Relaxed point defects in Cd2Ta2O7 (Fd-3m)

Each is one defect in a periodic cell, named by the atoms that it adds and removes. Nearby atoms may have rearranged, and its site needn't be the most stable one. Unless it was free, the lattice is the bulk crystal's, which may come from another functional.

Ga in place of one Cd atom (Cd15GaO56Ta16, charge -1), loosely relaxed in HSE06:
88
Lattice="0 10.3915 0 -10.3915 0 0 0 0 10.3915" pbc="T T T"
Cd -7.767 2.626 0.045
Ta -10.389 5.191 0
O -1.295 3.894 0.702
O -6.502 9.101 0.698
O -5.85 1.312 1.299
O -1.979 1.327 1.328
O -3.908 3.335 1.299
O -9.084 4.545 1.305
O -7.059 6.488 1.299
O -3.89 6.499 1.295
O -0.701 6.495 1.289
O -9.073 8.415 1.313
O -3.903 9.691 1.296
O -8.938 1.453 1.454
O -6.491 3.904 1.926
O -1.337 9.058 1.973
Cd -7.77 0.035 2.619
Ta -2.603 0 2.599
Cd -10.358 2.621 2.615
Ta -5.182 2.603 2.607
Ta -7.787 5.215 2.606
Cd -2.582 5.195 2.585
Cd -5.196 7.808 2.582
Ta 0.001 7.789 2.595
O -3.913 1.293 3.337
O -9.094 6.491 3.334
O -1.299 0.703 3.893
O -6.492 1.923 3.901
O -8.473 3.91 3.906
O -4.484 3.903 3.902
O -1.293 3.89 3.892
O -6.488 5.91 3.903
O -1.297 7.057 3.902
O -9.689 9.106 3.879
O -6.498 9.098 3.891
O -3.336 9.092 3.906
O -9.092 1.311 4.54
O -3.902 6.486 4.483
Cd -5.192 0.003 5.189
Ta -7.787 2.608 5.207
Cd -2.587 2.585 5.199
Cd -10.39 5.201 5.188
Ta -5.196 5.194 5.199
Cd -7.804 7.802 5.195
Ta -2.601 7.785 5.176
Ta -0.001 10.39 5.192
O -1.3 9.082 5.841
O -6.491 3.904 5.905
O -7.065 1.299 6.484
O -3.893 1.289 6.503
O -0.706 1.292 6.492
O -9.093 3.328 6.49
O -3.904 4.483 6.49
O -9.098 6.496 6.501
O -5.905 6.49 6.489
O -1.922 6.483 6.484
O -3.899 8.467 6.487
O -9.09 9.684 6.482
O -1.301 3.9 7.054
O -6.483 9.092 7.053
Cd -5.195 2.59 7.8
Ta -0.003 2.598 7.79
Cd -7.799 5.194 7.801
Ta -2.602 5.181 7.784
Ta -5.205 7.787 7.785
Cd -0.038 7.772 7.764
Ta -7.786 10.388 7.783
Cd -2.616 10.352 7.77
O -9.079 1.308 8.414
O -3.899 6.489 8.467
O -1.455 8.931 8.931
O -6.499 0.705 9.091
O -1.325 1.971 9.068
O -9.686 3.886 9.098
O -6.497 3.891 9.1
O -3.332 3.908 9.095
O -1.298 5.843 9.08
O -6.481 7.061 9.094
O -8.419 9.063 9.06
O -4.544 9.09 9.084
O -3.9 1.299 9.688
O -9.089 6.487 9.683
Ga -10.369 0.015 10.386
Ta -5.2 0 10.39
Ta -2.602 2.603 10.389
Cd -5.191 5.202 10.384
Ta -7.787 7.787 10.386
Cd -2.616 7.774 10.356

Ga in place of one Cd atom (Cd15GaO56Ta16, atomic moments summing to 0.6 μB), loosely relaxed in HSE06:
88
Lattice="0 10.3915 0 -10.3915 0 0 0 0 10.3915" pbc="T T T"
Ta -2.532 2.571 0.011
Cd -5.182 5.218 0.008
Ta -7.824 7.864 0.012
Cd -2.487 7.915 0.114
O -1.285 3.941 0.679
O -6.459 9.114 0.682
O -9.245 1.149 0.979
O -5.882 1.326 1.194
O -9.075 4.513 1.194
O -3.881 3.272 1.264
O -7.128 6.516 1.27
O -3.882 6.518 1.306
O -0.7 6.537 1.296
O -3.867 9.7 1.312
O -1.901 1.376 1.444
O -9.025 8.494 1.439
O -6.508 3.891 1.851
O -1.339 9.062 1.994
Ta -5.19 2.601 2.545
Cd -0.047 2.579 2.504
Ta -7.802 5.206 2.547
Cd -7.822 10.347 2.508
Ta -2.591 0.014 2.637
Cd -2.592 5.215 2.59
Ta -10.389 7.806 2.631
Cd -5.181 7.809 2.591
O -3.968 1.27 3.299
O -9.139 6.424 3.294
O -6.565 1.859 3.783
O -8.541 3.827 3.782
O -4.538 3.881 3.864
O -1.316 3.892 3.874
O -6.53 5.86 3.872
O -1.315 7.068 3.937
O -6.506 9.082 3.877
O -3.329 9.092 3.949
O -1.37 0.664 4.017
O -9.731 9.022 4.011
O -9.145 1.245 4.458
O -3.927 6.481 4.511
Ta -7.814 2.582 5.073
Cd -0.015 5.235 5.127
Cd -5.162 10.387 5.127
Cd -2.625 2.612 5.173
Ta -5.216 5.185 5.183
Cd -7.786 7.773 5.174
Ta -2.612 7.785 5.202
Ta -0.018 10.373 5.256
O -6.543 3.857 5.818
O -1.325 9.056 5.984
O -7.139 1.277 6.425
O -9.119 3.251 6.425
O -3.905 1.293 6.471
O -3.938 4.467 6.485
O -9.102 6.489 6.47
O -5.925 6.46 6.492
O -1.952 6.453 6.51
O -3.926 8.443 6.528
O -0.694 1.26 6.592
O -9.121 9.695 6.585
O -1.36 3.842 7.111
O -6.541 9.038 7.117
Ta -7.711 0.025 7.748
Ta -10.37 2.68 7.749
Cd -2.544 0.055 7.797
Cd -5.167 2.628 7.758
Cd -7.769 5.228 7.758
Ta -2.638 5.189 7.804
Ta -5.2 7.757 7.811
Cd -10.337 7.851 7.797
O -9.06 1.332 8.538
O -4.025 6.364 8.504
O -6.356 0.697 8.991
O -9.697 4.035 8.99
O -3.24 3.792 9.063
O -6.464 3.932 9.054
O -1.388 5.958 9.109
O -6.595 7.152 9.072
O -4.431 8.999 9.126
O -0.994 9.399 9.215
O -1.071 1.844 9.262
O -8.549 9.321 9.259
O -3.738 1.2 9.689
O -9.189 6.653 9.684
Ga -10.117 0.277 9.896
Cd -7.755 2.642 10.355
Ta -0.017 5.259 10.362
Ta -5.137 10.379 10.367

Mo in place of one Ta atom (Cd16MoO56Ta15, charge -1, atomic moments summing to 1.8 μB), loosely relaxed in r2SCAN:
88
Lattice="0 10.3915 0 -10.3915 0 0 0 0 10.3915" pbc="T T T"
Ta -5.195 -0.001 0
Cd 0.001 0 -0.001
Cd -7.777 2.595 0.004
Ta -0.001 5.197 0.002
Ta -7.791 7.798 0.003
Cd -2.613 7.8 0.001
O -1.3 3.891 0.697
O -6.502 9.101 0.717
O -9.09 1.304 1.299
O -5.884 1.299 1.299
O -1.886 1.297 1.294
O -3.904 3.295 1.272
O -9.091 4.494 1.299
O -7.084 6.503 1.305
O -3.904 6.491 1.289
O -0.708 6.5 1.298
O -9.09 8.515 1.301
O -3.883 9.67 1.286
O -6.494 3.897 1.886
O -1.294 9.093 1.88
Cd -7.774 0.031 2.614
Cd -10.381 2.593 2.611
Ta -5.179 2.627 2.624
Ta -7.781 5.201 2.608
Cd -2.629 5.187 2.627
Ta -10.384 7.798 2.596
Cd -5.199 7.776 2.613
Ta -2.596 10.39 2.593
O -3.902 1.278 3.295
O -9.088 6.503 3.302
O -1.294 0.712 3.887
O -6.501 1.895 3.893
O -8.499 3.906 3.904
O -4.39 3.878 3.865
O -1.275 3.899 3.897
O -6.5 5.924 3.896
O -1.276 7.093 3.904
O -9.677 9.101 3.891
O -6.484 9.104 3.901
O -3.299 9.092 3.891
O -3.873 6.495 4.429
O -9.091 1.3 4.498
Cd -5.194 0 5.193
Ta 0 0.001 5.196
Ta -7.779 2.622 5.213
Cd -2.621 2.627 5.195
Mo -5.194 5.196 5.196
Cd 0.001 5.197 5.194
Cd -7.769 7.77 5.201
Ta -2.612 7.77 5.176
O -1.302 9.093 5.893
O -6.517 3.898 5.959
O -7.093 1.301 6.499
O -3.907 1.287 6.488
O -0.715 1.291 6.501
O -9.114 3.299 6.488
O -3.886 4.465 6.486
O -9.117 6.494 6.493
O -6.003 6.513 6.521
O -1.893 6.487 6.488
O -3.893 8.495 6.495
O -9.099 9.681 6.504
O -1.303 3.888 7.087
O -6.494 9.11 7.093
Ta -7.795 0.003 7.798
Cd -5.193 2.614 7.777
Ta -0.005 2.597 7.796
Cd -7.76 5.208 7.763
Ta -2.609 5.191 7.784
Ta -5.213 7.767 7.766
Cd -0.01 7.8 7.78
Cd -2.615 10.365 7.777
O -9.096 1.301 8.511
O -3.908 6.485 8.5
O -6.504 0.718 9.101
O -1.3 1.877 9.09
O -9.687 3.895 9.093
O -6.488 3.9 9.099
O -3.31 3.884 9.081
O -1.306 5.898 9.094
O -6.494 7.094 9.113
O -8.507 9.099 9.099
O -4.51 9.086 9.09
O -1.302 9.089 9.091
O -3.887 1.285 9.672
O -9.099 6.504 9.692
Ta -2.601 2.593 10.385
Cd -5.195 5.196 10.389

Mo in place of one Ta atom (Cd16MoO56Ta15, atomic moments summing to 0.9 μB), loosely relaxed in r2SCAN:
88
Lattice="0 10.3915 0 -10.3915 0 0 0 0 10.3915" pbc="T T T"
Ta -5.198 0.005 0.005
Cd 0 0 -0.001
Cd -7.792 2.602 0.002
Ta -2.596 2.595 0.001
Ta -0.001 5.197 0.001
Cd -2.597 7.796 0.004
O -1.294 3.891 0.707
O -6.496 9.093 0.703
O -9.091 1.302 1.302
O -5.891 1.303 1.306
O -1.892 1.292 1.296
O -3.884 3.309 1.31
O -9.083 4.5 1.301
O -7.078 6.503 1.3
O -3.898 6.492 1.291
O -0.708 6.495 1.299
O -9.094 8.5 1.296
O -3.892 9.677 1.291
O -6.479 3.908 1.898
O -1.294 9.093 1.888
Cd -7.791 0.006 2.599
Cd -10.39 2.599 2.601
Ta -5.183 2.613 2.613
Ta -7.78 5.206 2.604
Cd -2.596 5.196 2.598
Ta -10.389 7.794 2.599
Cd -5.198 7.794 2.593
Ta -2.6 10.387 2.597
O -3.891 1.298 3.311
O -9.079 6.506 3.311
O -1.298 0.704 3.893
O -6.483 1.904 3.911
O -8.485 3.914 3.909
O -4.467 3.904 3.918
O -1.288 3.898 3.894
O -6.471 5.922 3.904
O -1.303 7.077 3.89
O -9.683 9.096 3.895
O -6.494 9.103 3.892
O -3.312 9.076 3.883
O -9.088 1.309 4.5
O -3.909 6.468 4.476
Ta -10.39 0.005 5.195
Ta -7.783 2.612 5.203
Cd -2.606 2.606 5.197
Mo -5.194 5.205 5.2
Cd 0.001 5.195 5.194
Cd -7.791 7.795 5.198
Ta -2.601 7.785 5.188
Cd -5.195 10.389 5.193
O -6.478 3.92 5.913
O -1.305 9.085 5.891
O -7.081 1.313 6.505
O -3.9 1.287 6.495
O -0.71 1.295 6.498
O -9.087 3.314 6.501
O -3.916 4.467 6.481
O -9.106 6.495 6.495
O -5.927 6.484 6.471
O -1.907 6.479 6.483
O -3.913 8.483 6.476
O -9.096 9.684 6.496
O -1.312 3.885 7.079
O -6.506 9.087 7.074
Ta -7.794 0.003 7.792
Cd -2.597 0.005 7.793
Cd -5.194 2.598 7.792
Ta 0 2.6 7.792
Cd -7.795 5.2 7.792
Ta -2.611 5.185 7.787
Ta -5.205 7.79 7.787
Cd 0 7.796 7.792
O -9.095 1.299 8.501
O -3.92 6.476 8.486
O -6.497 0.707 9.094
O -1.295 1.891 9.096
O -9.684 3.898 9.092
O -6.496 3.897 9.096
O -3.315 3.885 9.087
O -1.312 5.892 9.091
O -6.512 7.079 9.075
O -8.502 9.099 9.095
O -4.5 9.086 9.084
O -1.302 9.091 9.088
O -3.892 1.293 9.684
O -9.102 6.501 9.683
Cd -5.196 5.194 10.389
Ta -7.796 7.795 10.387

Mo in place of one Ta atom (Cd32MoO112Ta31, charge +1), relaxed in r2SCAN:
176
Lattice="-10.3915 0 10.3915 0 10.3915 10.3915 -10.3915 10.3915 0" pbc="T T T"
Cd -0.001 0 0
O -1.895 1.298 1.298
O -3.899 3.308 1.294
O -7.084 6.493 1.292
O -9.094 8.498 1.297
Ta -5.197 2.598 2.599
Cd -0.008 2.595 2.595
Ta -7.793 5.196 2.598
Cd -2.6 5.196 2.602
Cd -5.195 7.792 2.601
Cd -7.796 10.386 2.596
O -3.9 1.293 3.308
O -9.098 6.494 3.306
O -4.487 3.896 3.897
O -1.293 3.895 3.896
O -6.494 5.904 3.896
O -9.691 9.091 3.9
O -6.495 9.098 3.896
O -11.694 11.091 3.9
O -3.895 6.496 4.488
O -9.087 11.699 4.487
Ta -7.794 2.599 5.195
Cd -2.601 2.602 5.197
Ta -5.195 5.197 5.196
Cd 0.001 5.201 5.2
Ta -12.977 7.804 5.2
Cd -7.79 7.792 5.196
Ta -2.596 7.794 5.198
Ta -10.388 10.396 5.195
Cd -5.191 10.393 5.2
Ta -7.796 12.989 5.197
O -6.496 3.898 5.905
O -11.694 9.089 5.909
O -7.085 1.294 6.494
O -9.1 3.308 6.492
O -3.896 4.489 6.497
O -12.295 6.482 6.482
O -9.097 6.499 6.497
O -5.904 6.497 6.496
O -1.886 6.496 6.497
O -14.302 8.488 6.481
O -3.895 8.506 6.496
O -9.088 9.694 6.492
O -14.285 11.687 6.498
O -11.092 11.695 6.493
O -7.074 11.719 6.509
O -9.068 13.712 6.508
O -6.492 9.101 7.086
O -11.685 14.291 7.086
Cd -5.195 2.602 7.791
Ta -12.986 5.197 7.799
Cd -7.79 5.197 7.791
Ta -2.598 5.198 7.795
Ta -15.582 7.809 7.807
Cd -10.382 7.799 7.799
Ta -5.194 7.795 7.794
Cd -0.003 7.797 7.797
Cd -12.983 10.403 7.8
Ta -7.79 10.397 7.796
Cd -2.595 10.39 7.797
Ta -10.388 12.994 7.796
Cd -5.196 12.965 7.82
Cd -7.822 15.585 7.82
O -9.094 1.299 8.497
O -14.306 6.48 8.486
O -3.896 6.497 8.506
O -9.092 11.692 8.501
O -9.693 3.903 9.087
O -6.496 3.895 9.098
O -11.7 5.907 9.088
O -6.493 7.086 9.098
O -14.874 9.09 9.089
O -11.69 9.093 9.094
O -8.497 9.096 9.095
O -4.488 9.094 9.094
O -1.297 9.094 9.095
O -16.884 11.092 9.091
O -6.493 11.104 9.094
O -11.689 12.287 9.095
O -13.698 14.292 9.101
O -9.679 14.291 9.093
O -6.498 14.285 9.082
O -11.69 16.296 9.094
O -9.091 6.494 9.691
O -14.292 11.696 9.693
O -3.898 11.691 9.68
O -9.093 16.886 9.679
Cd -7.797 2.596 10.384
Ta -10.394 5.198 10.39
Cd -5.192 5.201 10.393
Cd -12.982 7.8 10.403
Ta -7.791 7.797 10.395
Cd -2.595 7.797 10.389
Ta -15.59 10.398 10.398
Cd -10.389 10.395 10.394
Ta -5.196 10.392 10.392
Ta -12.987 12.994 10.396
Cd -7.796 12.988 10.395
Ta -2.601 12.988 10.39
Ta -10.391 15.588 10.392
Cd -5.199 15.585 10.392
Ta -7.795 18.183 10.387
O -11.694 3.901 11.092
O -16.883 9.09 11.091
O -6.493 9.093 11.105
O -11.69 14.291 11.105
O -9.087 4.488 11.694
O -14.285 6.499 11.686
O -11.091 6.493 11.695
O -7.074 6.508 11.716
O -9.091 8.502 11.692
O -14.291 9.693 11.694
O -3.899 9.681 11.691
O -19.483 11.693 11.692
O -16.296 11.698 11.7
O -12.282 11.691 11.691
O -9.093 11.692 11.69
O -5.904 11.69 11.691
O -14.273 13.712 11.719
O -9.092 14.882 11.69
O -14.285 16.892 11.703
O -11.104 16.886 11.691
O -11.687 9.095 12.288
O -16.873 14.301 12.293
O -6.495 14.288 12.278
O -11.691 19.484 12.283
Ta -7.8 5.194 12.981
Ta -10.386 7.796 12.994
Cd -5.198 7.823 12.959
Ta -12.987 10.395 12.993
Cd -7.796 10.395 12.988
Ta -2.601 10.388 12.989
Ta -15.584 12.991 12.991
Cd -10.388 12.988 12.988
Cd -12.962 15.588 12.963
Ta -10.394 18.183 12.988
O -9.063 6.509 13.71
O -14.275 11.715 13.709
O -11.682 7.085 14.292
O -13.696 9.099 14.291
O -9.678 9.094 14.292
O -6.498 9.08 14.286
O -11.689 11.104 14.29
O -16.872 12.295 14.304
O -6.496 12.278 14.288
O -18.881 14.302 14.3
O -14.93 14.323 14.33
O -11.701 14.285 14.285
O -8.504 14.289 14.288
O -16.845 16.239 14.319
O -11.715 17.466 14.276
O -13.709 19.458 14.277
O -9.093 11.691 14.88
O -14.322 16.849 14.933
Cd -7.825 7.828 15.59
Ta -10.392 10.393 15.588
Cd -5.199 10.392 15.584
Cd -12.968 12.967 15.585
Mo -15.588 15.601 15.591
Cd -10.391 15.585 15.584
O -16.854 14.332 16.245
O -11.689 9.094 16.296
O -16.241 16.857 16.845
O -9.092 9.681 16.885
O -14.285 11.704 16.89
O -11.104 11.691 16.885
O -14.329 14.933 16.852
O -19.471 16.892 16.89
O -11.718 14.276 17.465
O -16.898 19.46 17.465
Ta -7.796 10.39 18.183
Ta -10.396 12.989 18.182
O -11.691 12.283 19.484
O -13.709 14.276 19.459
O -16.9 17.466 19.455
O -18.892 19.485 19.483

Mo in place of one Ta atom (Cd16MoO56Ta15, charge +1), loosely relaxed in HSE06:
88
Lattice="0 10.3915 0 -10.3915 0 0 0 0 10.3915" pbc="T T T"
Ta -5.199 0.008 0.008
Cd 0.001 0 0.001
Ta -2.599 2.596 0.001
Cd -2.588 7.804 0.014
O -1.3 3.898 0.689
O -6.491 9.089 0.687
O -9.093 1.298 1.301
O -5.887 1.304 1.312
O -1.912 1.292 1.296
O -3.879 3.306 1.326
O -9.084 4.501 1.3
O -7.081 6.507 1.315
O -3.892 6.498 1.302
O -0.69 6.489 1.303
O -9.094 8.479 1.295
O -3.898 9.694 1.296
O -6.473 3.913 1.914
O -1.294 9.092 1.909
Ta -5.189 2.602 2.605
Cd -0.009 2.589 2.593
Ta -7.797 5.194 2.587
Cd -2.569 5.196 2.569
Ta -10.388 7.792 2.6
Cd -5.197 7.824 2.562
Cd -7.799 10.385 2.592
Ta -2.6 10.387 2.599
O -3.883 1.315 3.311
O -9.059 6.513 3.311
O -1.299 0.689 3.897
O -6.477 1.917 3.917
O -8.474 3.916 3.91
O -4.552 3.935 3.949
O -1.301 3.894 3.889
O -6.441 5.828 3.932
O -1.315 7.08 3.885
O -9.698 9.094 3.898
O -6.498 9.089 3.888
O -3.306 9.063 3.88
O -9.086 1.31 4.507
O -3.938 6.445 4.553
Ta -10.388 0.006 5.194
Ta -7.792 2.604 5.197
Cd -2.575 2.573 5.194
Cd -10.39 5.195 5.195
Mo -5.196 5.212 5.199
Cd -7.827 7.832 5.2
Ta -2.588 7.797 5.199
Cd -5.194 10.39 5.193
O -6.456 3.949 5.839
O -1.303 9.084 5.885
O -3.949 4.553 6.449
O -5.836 6.456 6.437
O -7.085 1.327 6.512
O -3.894 1.301 6.501
O -0.695 1.297 6.493
O -9.076 3.312 6.506
O -9.09 6.5 6.501
O -1.92 6.473 6.478
O -3.914 8.47 6.475
O -9.091 9.699 6.49
O -1.333 3.876 7.078
O -6.511 9.07 7.074
Ta -7.793 0.003 7.79
Cd -2.588 0.015 7.801
Cd -5.196 2.57 7.821
Ta -0.002 2.6 7.789
Cd -7.824 5.194 7.819
Ta -2.6 5.192 7.797
Cd -10.381 7.803 7.8
Ta -5.193 7.808 7.803
O -9.097 1.298 8.479
O -3.928 6.469 8.467
O -6.493 0.689 9.093
O -1.296 1.911 9.095
O -9.705 3.904 9.086
O -6.501 3.892 9.087
O -3.312 3.879 9.071
O -1.316 5.889 9.088
O -6.516 7.083 9.059
O -8.481 9.098 9.093
O -4.503 9.086 9.085
O -1.297 9.095 9.092
O -3.901 1.298 9.701
O -9.099 6.495 9.699
Cd -7.8 2.591 10.384
Cd -5.195 5.194 10.39
Ta -0.004 5.197 10.39
Ta -7.795 7.792 10.386

Mo in place of one Ta atom (Cd16MoO56Ta15, atomic moments summing to 0.9 μB), loosely relaxed in HSE06:
88
Lattice="0 10.3915 0 -10.3915 0 0 0 0 10.3915" pbc="T T T"
Ta -5.197 0.002 0.002
Cd 0 0.001 0
Cd -7.786 2.609 0.009
Ta -2.591 2.59 0.003
Ta -0.001 5.196 0
O -1.292 3.887 0.702
O -6.5 9.093 0.695
O -9.091 1.3 1.303
O -5.879 1.298 1.307
O -1.908 1.286 1.3
O -3.885 3.294 1.305
O -9.084 4.513 1.299
O -7.092 6.501 1.289
O -3.902 6.486 1.306
O -0.709 6.492 1.296
O -9.101 8.483 1.296
O -3.894 9.676 1.287
O -6.497 3.888 1.895
O -1.298 9.089 1.896
Cd -7.78 0.006 2.587
Cd -10.387 2.608 2.587
Ta -5.179 2.617 2.619
Ta -7.773 5.212 2.609
Cd -2.586 5.183 2.586
Cd -5.212 7.8 2.579
Ta -0.005 7.791 2.597
Ta -2.604 10.378 2.597
O -3.906 1.274 3.294
O -9.1 6.494 3.292
O -1.31 0.68 3.902
O -6.487 1.912 3.908
O -8.478 3.912 3.904
O -4.471 3.887 3.913
O -1.284 3.896 3.89
O -6.485 5.92 3.894
O -1.326 7.077 3.883
O -3.31 9.048 3.876
O -9.707 9.088 3.9
O -6.492 9.106 3.887
O -9.088 1.313 4.504
O -3.936 6.437 4.559
Ta -10.388 0.005 5.193
Cd -5.195 0 5.193
Ta -7.791 2.606 5.194
Cd -2.638 2.64 5.199
Mo -5.192 5.203 5.195
Cd 0 5.196 5.194
Cd -7.756 7.761 5.197
Ta -2.589 7.794 5.199
O -6.455 3.952 5.828
O -1.305 9.082 5.887
O -7.084 1.341 6.513
O -3.897 1.283 6.501
O -0.688 1.303 6.491
O -9.066 3.314 6.506
O -3.91 4.47 6.495
O -9.107 6.495 6.499
O -5.925 6.502 6.472
O -1.917 6.479 6.485
O -3.909 8.474 6.476
O -9.085 9.709 6.488
O -1.295 3.895 7.094
O -6.491 9.112 7.089
Ta -7.789 0.013 7.792
Cd -2.606 0.001 7.807
Ta -10.385 2.604 7.793
Cd -5.181 2.593 7.803
Cd -7.8 5.21 7.802
Ta -2.619 5.179 7.782
Ta -5.21 7.783 7.778
Cd -0.001 7.785 7.804
O -9.094 1.302 8.491
O -3.904 6.495 8.489
O -6.495 0.708 9.098
O -1.29 1.908 9.095
O -9.688 3.901 9.094
O -6.489 3.904 9.082
O -3.301 3.886 9.097
O -1.313 5.878 9.091
O -6.514 7.093 9.078
O -8.485 9.106 9.091
O -4.515 9.088 9.08
O -1.299 9.092 9.087
O -3.889 1.292 9.692
O -9.106 6.506 9.689
Cd -5.196 5.195 10.39
Ta -7.8 7.799 10.386
Cd -2.604 7.79 10.388

Mo in place of one Ta atom (Cd16MoO56Ta15, charge -1, atomic moments summing to 1.9 μB), loosely relaxed in HSE06:
88
Lattice="0 10.3915 0 -10.3915 0 0 0 0 10.3915" pbc="T T T"
Cd -10.39 0 -0.001
Cd -7.774 2.6 0.012
Ta -0.001 5.197 0.001
Ta -7.792 7.798 0.004
Ta -5.195 10.39 0
O -1.304 3.895 0.689
O -6.501 9.1 0.708
O -9.089 1.302 1.303
O -5.875 1.298 1.302
O -1.901 1.297 1.295
O -3.911 3.281 1.265
O -9.09 4.508 1.302
O -7.096 6.503 1.308
O -3.908 6.489 1.29
O -0.701 6.496 1.301
O -9.093 8.501 1.3
O -3.883 9.678 1.285
O -6.495 3.896 1.902
O -1.296 9.09 1.892
Cd -7.773 0.024 2.611
Cd -10.378 2.598 2.609
Ta -5.176 2.626 2.624
Ta -7.778 5.205 2.613
Cd -2.643 5.186 2.641
Ta -10.386 7.797 2.596
Cd -5.197 7.768 2.62
Ta -2.598 10.388 2.593
O -3.909 1.268 3.282
O -9.093 6.497 3.291
O -1.296 0.697 3.889
O -6.496 1.914 3.897
O -8.484 3.906 3.904
O -4.397 3.874 3.863
O -1.271 3.899 3.898
O -6.502 5.915 3.908
O -1.279 7.104 3.906
O -9.69 9.097 3.896
O -6.482 9.1 3.903
O -3.29 9.086 3.89
O -9.086 1.301 4.507
O -3.876 6.479 4.46
Cd -5.195 0 5.194
Ta 0 0.001 5.197
Ta -7.78 2.621 5.21
Cd -2.635 2.643 5.192
Mo -5.194 5.195 5.195
Cd 0.001 5.197 5.194
Cd -7.754 7.754 5.203
Ta -2.611 7.771 5.179
O -6.513 3.912 5.928
O -1.307 9.092 5.885
O -7.101 1.306 6.5
O -3.909 1.291 6.487
O -0.702 1.296 6.497
O -9.111 3.288 6.486
O -3.884 4.474 6.474
O -9.121 6.494 6.492
O -5.997 6.517 6.522
O -1.909 6.487 6.489
O -3.899 8.477 6.491
O -9.097 9.696 6.504
O -1.298 3.895 7.099
O -6.487 9.121 7.106
Cd -7.746 5.208 7.748
Ta -7.793 0.006 7.798
Cd -5.194 2.622 7.771
Ta -0.003 2.598 7.796
Ta -2.613 5.187 7.778
Ta -5.217 7.765 7.763
Cd -0.013 7.795 7.782
Cd -2.616 10.37 7.78
O -9.093 1.305 8.499
O -3.906 6.487 8.484
O -6.504 0.71 9.103
O -1.296 1.891 9.092
O -9.694 3.899 9.091
O -6.484 3.902 9.099
O -3.298 3.884 9.076
O -1.308 5.884 9.09
O -6.489 7.108 9.118
O -8.492 9.099 9.098
O -4.519 9.086 9.087
O -1.302 9.09 9.088
O -3.887 1.285 9.681
O -9.095 6.501 9.701
Ta -2.6 2.593 10.384
Cd -5.195 5.196 10.389
Cd -2.616 7.795 10.383

Ge in place of one Cd atom (Cd15GeO56Ta16, charge +2), loosely relaxed in r2SCAN:
88
Lattice="0 10.3915 0 -10.3915 0 0 0 0 10.3915" pbc="T T T"
Ta -10.37 5.103 0.008
Ta -7.8 7.729 0.015
Ta -5.289 0.035 0.052
Cd -5.253 5.247 0.056
Cd -2.605 7.864 0.085
O -1.266 3.766 0.694
O -6.517 9.053 0.732
O -1.821 1.069 0.933
O -9.529 1.192 0.867
O -9.047 4.332 1.307
O -7.066 6.412 1.305
O -3.893 6.495 1.338
O -3.929 9.711 1.272
O -3.864 3.325 1.371
O -0.645 6.332 1.373
O -9.03 8.418 1.367
O -6.001 1.219 1.497
O -1.373 8.899 1.846
O -6.431 3.85 1.95
Cd -0.086 2.598 2.523
Ta -2.533 10.348 2.51
Ta -7.784 5.139 2.609
Ta -10.388 7.728 2.584
Cd -5.193 7.756 2.629
Cd -7.827 10.182 2.568
Ta -5.176 2.567 2.686
Cd -2.608 5.22 2.651
O -3.687 1.374 3.176
O -9.104 6.39 3.326
O -1.099 0.696 3.632
O -8.434 3.812 3.912
O -1.288 3.922 3.906
O -6.49 5.876 3.921
O -9.662 9.024 3.889
O -6.462 9.033 3.937
O -3.244 9.158 3.878
O -4.446 3.905 3.969
O -1.272 7.09 3.959
O -6.256 1.848 4.14
O -8.902 1.199 4.396
O -3.885 6.556 4.529
Ta -10.342 0.015 5.109
Cd -10.358 5.256 5.138
Ta -7.721 2.561 5.214
Cd -2.634 2.648 5.163
Ta -5.187 5.231 5.221
Cd -7.782 7.753 5.195
Ta -2.579 7.857 5.194
Cd -5.188 10.342 5.236
O -6.462 3.916 5.949
O -1.317 9.225 5.884
O -0.695 1.433 6.277
O -3.933 1.354 6.471
O -9.064 3.323 6.486
O -9.067 6.492 6.505
O -5.87 6.564 6.525
O -3.889 8.577 6.503
O -9.119 9.706 6.473
O -3.864 4.615 6.565
O -1.822 6.639 6.574
O -7.223 1.373 6.701
O -1.31 3.969 7.146
O -6.509 9.169 7.159
Ta -0.029 2.678 7.638
Cd -2.661 0.045 7.73
Cd -5.234 2.652 7.768
Cd -7.749 5.22 7.787
Ta -2.582 5.359 7.818
Cd -10.305 7.847 7.819
Ta -5.194 7.864 7.823
Ta -7.884 10.35 7.866
O -9.478 1.062 8.579
O -3.787 6.68 8.588
O -1.389 1.857 9.012
O -8.537 8.91 9.03
O -9.679 3.765 9.102
O -6.482 3.934 9.103
O -3.268 4.006 9.126
O -1.22 5.959 9.142
O -6.412 7.1 9.141
O -4.515 9.254 9.071
O -6.767 0.721 9.294
O -1.123 9.504 9.269
O -4.124 1.46 9.712
O -9.011 6.347 9.732
Ge -0.37 0.623 10.026
Cd -7.863 2.614 10.316
Ta -2.751 2.686 10.374
